Relaxed structures: P63/mmc Ti2InN(0001) on Im-3m W(110)

5 cells of Ti2InN(0001) on 6 of W(110), with [1-100] along [1-1-1]; the film is strained by +3.1% and +1.0% in the plane and −1.2% along its normal. The learned potential PET-MAD placed the film on the substrate, for up to three pairs of terminations. DFT then relaxed up to 6 Å on each side of the interface, with the rest of the substrate held and the rest of the film rigid, and the same atoms of each slab alone.

The interface (10 In, 10 N, 20 Ti and 36 W atoms), relaxed in r2SCAN+rVV10:
76
Lattice="5.4713 0 0 -2.7356 7.7376 0 0 0 38.4" pbc="T T F"
W 0.913 1.292 6.746
W 3.648 1.292 6.746
W 0.001 3.872 6.746
W 2.737 3.872 6.746
W -0.911 6.451 6.746
W 1.825 6.451 6.746
W 0.001 0.001 8.897
W 2.737 0.001 8.897
W -0.911 2.58 8.897
W 1.825 2.58 8.897
W -1.823 5.16 8.897
W 0.913 5.16 8.897
W 0.912 1.29 11.125
W 3.648 1.29 11.125
W 0 3.869 11.125
W 2.736 3.869 11.125
W -0.912 6.448 11.125
W 1.824 6.448 11.125
W 1.82 2.575 13.354
W 4.556 2.577 13.361
W 0.91 5.152 13.361
W 3.643 5.154 13.351
W -0.004 7.736 13.357
W 2.73 7.734 13.358
W 0.891 1.287 15.597
W 3.623 1.286 15.587
W -0.004 3.862 15.58
W 2.74 3.854 15.595
W -0.916 6.44 15.586
W 1.821 6.436 15.583
W 5.414 0.042 17.813
W 1.797 2.573 17.842
W 4.505 2.561 17.841
W -1.775 5.145 17.831
W 0.992 5.156 17.792
W -0.093 7.66 17.789
Ti 3.101 0.696 20.208
Ti 0.288 2.058 20.239
Ti 2.945 3.68 20.174
Ti 0.101 5.166 20.237
Ti 3.013 6.658 20.236
N 2.012 5.179 21.348
N -0.647 6.775 21.316
N 4.852 0.525 21.363
N 2.086 2.118 21.376
N -0.668 3.603 21.356
Ti 1.179 0.536 22.403
Ti 3.903 2.091 22.418
Ti 1.162 3.639 22.422
Ti -1.588 5.184 22.408
Ti 1.145 6.74 22.394
In 2.977 0.543 24.781
In 0.241 2.091 24.781
In 2.976 3.638 24.781
In 0.241 5.186 24.781
In 2.976 6.733 24.781
Ti 1.154 0.538 27.121
Ti 3.89 2.086 27.121
Ti 1.154 3.633 27.121
Ti -1.582 5.181 27.121
Ti 1.154 6.728 27.121
N 4.804 0.538 28.19
N 2.068 2.085 28.19
N -0.667 3.633 28.19
N 2.068 5.18 28.19
N -0.667 6.728 28.19
Ti 2.984 0.536 29.265
Ti 0.248 2.083 29.265
Ti 2.984 3.631 29.265
Ti 0.248 5.178 29.265
Ti 2.984 6.726 29.265
In 1.17 0.525 31.704
In 3.906 2.073 31.704
In 1.17 3.62 31.704
In -1.565 5.168 31.704
In 1.17 6.715 31.704

The strained slab of P63/mmc Ti2InN(0001) alone (10 In, 10 N and 20 Ti atoms), relaxed in r2SCAN+rVV10:
40
Lattice="5.4713 0 0 -2.7356 7.7376 0 0 0 25.6" pbc="T T F"
Ti 2.955 0.507 7.05
Ti 0.219 2.055 7.05
Ti 2.955 3.602 7.05
Ti 0.219 5.15 7.05
Ti 2.955 6.697 7.05
N 4.775 0.504 8.117
N 2.039 2.052 8.117
N -0.696 3.599 8.117
N 2.039 5.147 8.117
N -0.696 6.694 8.117
Ti 1.124 0.504 9.2
Ti 3.86 2.052 9.2
Ti 1.124 3.599 9.2
Ti -1.612 5.147 9.2
Ti 1.124 6.694 9.2
In 2.949 0.508 11.572
In 0.213 2.055 11.572
In 2.949 3.603 11.572
In 0.213 5.15 11.572
In 2.949 6.698 11.572
Ti 1.126 0.502 13.912
Ti 3.862 2.05 13.912
Ti 1.126 3.597 13.912
Ti -1.61 5.145 13.912
Ti 1.126 6.692 13.912
N 4.776 0.502 14.981
N 2.04 2.05 14.981
N -0.695 3.597 14.981
N 2.04 5.145 14.981
N -0.695 6.692 14.981
Ti 2.956 0.5 16.056
Ti 0.22 2.047 16.056
Ti 2.956 3.595 16.056
Ti 0.22 5.142 16.056
Ti 2.956 6.69 16.056
In 1.143 0.49 18.495
In 3.878 2.037 18.495
In 1.143 3.585 18.495
In -1.593 5.132 18.495
In 1.143 6.68 18.495
